Relaxed structures: Fm-3m Ag(100) on P-62m TaN(11-20)

3 cells of Ag(100) on 1 of TaN(11-20), with [011] along [0001]; the film is strained by +3.9% and +0.6% in the plane and −3.1% along its normal. The learned potential PET-MAD placed the film on the substrate, for up to three pairs of terminations. DFT then relaxed up to 6 Å on each side of the interface, with the rest of the substrate held and the rest of the film rigid, and the same atoms of each slab alone.

The interface (18 Ag, 15 N and 15 Ta atoms), relaxed in r2SCAN+rVV10:
48
Lattice="2.905 0 0 0 8.9941 0 0 0 38.4" pbc="T T F"
Ta 0.001 0.013 7.515
N 0.002 4.512 7.77
Ta 1.455 2.999 7.869
Ta 1.452 6.022 7.862
N 0.003 1.608 8.71
N 0 7.407 8.705
Ta 0 4.498 10.146
Ta 1.455 1.494 10.309
Ta 1.454 7.506 10.308
N 0.001 0.003 10.871
N 0.001 2.785 11.255
N 0.002 6.211 11.252
Ta 0 0 12.869
Ta 1.452 2.998 12.869
Ta 1.452 5.996 12.869
N 0 4.497 13.426
N 0 1.766 13.889
N 0 7.228 13.889
Ta 1.452 1.512 15.466
Ta 2.904 4.499 15.473
Ta 1.452 7.485 15.466
N 2.904 0.002 16.004
N 2.904 2.736 16.479
N 2.904 6.263 16.479
Ta 2.903 0.003 18.035
Ta 1.451 2.968 18.093
Ta 1.451 6.032 18.093
N 2.902 4.501 18.649
N 2.903 1.754 18.972
N 2.903 7.247 18.974
Ag 2.883 4.551 20.999
Ag 2.876 1.54 21.172
Ag 2.877 7.575 21.161
Ag 1.425 3.103 23.035
Ag 1.425 6.011 23.029
Ag 1.424 0.056 23.095
Ag 2.876 1.579 25.034
Ag 2.876 7.535 25.034
Ag 2.876 4.559 25.052
Ag 1.423 0.061 27.035
Ag 1.423 3.059 27.035
Ag 1.423 6.057 27.035
Ag 2.872 1.559 29.022
Ag 2.872 4.557 29.022
Ag 2.872 7.555 29.022
Ag 1.419 0.062 30.959
Ag 1.419 3.06 30.959
Ag 1.419 6.058 30.959

The slab of P-62m TaN(11-20) alone (15 N and 15 Ta atoms), relaxed in r2SCAN+rVV10:
30
Lattice="2.905 0 0 0 8.9941 0 0 0 25.6" pbc="T T F"
Ta 0.001 0.013 7.22
N 0.002 4.512 7.475
Ta 1.455 2.999 7.575
Ta 1.452 6.022 7.567
N 0.003 1.608 8.415
N 0 7.407 8.411
Ta 0 4.498 9.852
Ta 1.455 1.494 10.014
Ta 1.454 7.506 10.014
N 0.001 0.003 10.577
N 0.001 2.785 10.961
N 0.002 6.211 10.958
Ta 0 0 12.575
Ta 1.452 2.998 12.575
Ta 1.452 5.996 12.575
N 0 4.497 13.132
N 0 1.766 13.594
N 0 7.228 13.594
Ta 1.452 1.511 15.183
Ta 0 4.497 15.166
Ta 1.452 7.483 15.182
N 0 0 15.988
N 0 2.749 16.145
N 0 6.245 16.145
Ta 1.453 2.957 17.745
Ta 1.452 6.037 17.745
Ta 1.452 0 17.785
N 0 4.497 18.273
N 0 1.486 18.396
N 0 7.508 18.396

The strained slab of Fm-3m Ag(100) alone (18 Ag atoms), relaxed in r2SCAN+rVV10:
18
Lattice="2.905 0 0 0 8.9941 0 0 0 23.04" pbc="T T F"
Ag 2.869 1.576 6.586
Ag 2.869 4.574 6.586
Ag 2.869 7.572 6.586
Ag 1.416 0.076 8.515
Ag 1.416 3.074 8.515
Ag 1.416 6.072 8.515
Ag 2.869 1.575 10.5
Ag 2.869 4.573 10.5
Ag 2.869 7.571 10.5
Ag 1.418 0.076 12.507
Ag 1.418 3.074 12.507
Ag 1.418 6.072 12.507
Ag 2.867 1.574 14.494
Ag 2.867 4.572 14.494
Ag 2.867 7.57 14.494
Ag 1.414 0.076 16.431
Ag 1.414 3.074 16.431
Ag 1.414 6.072 16.431
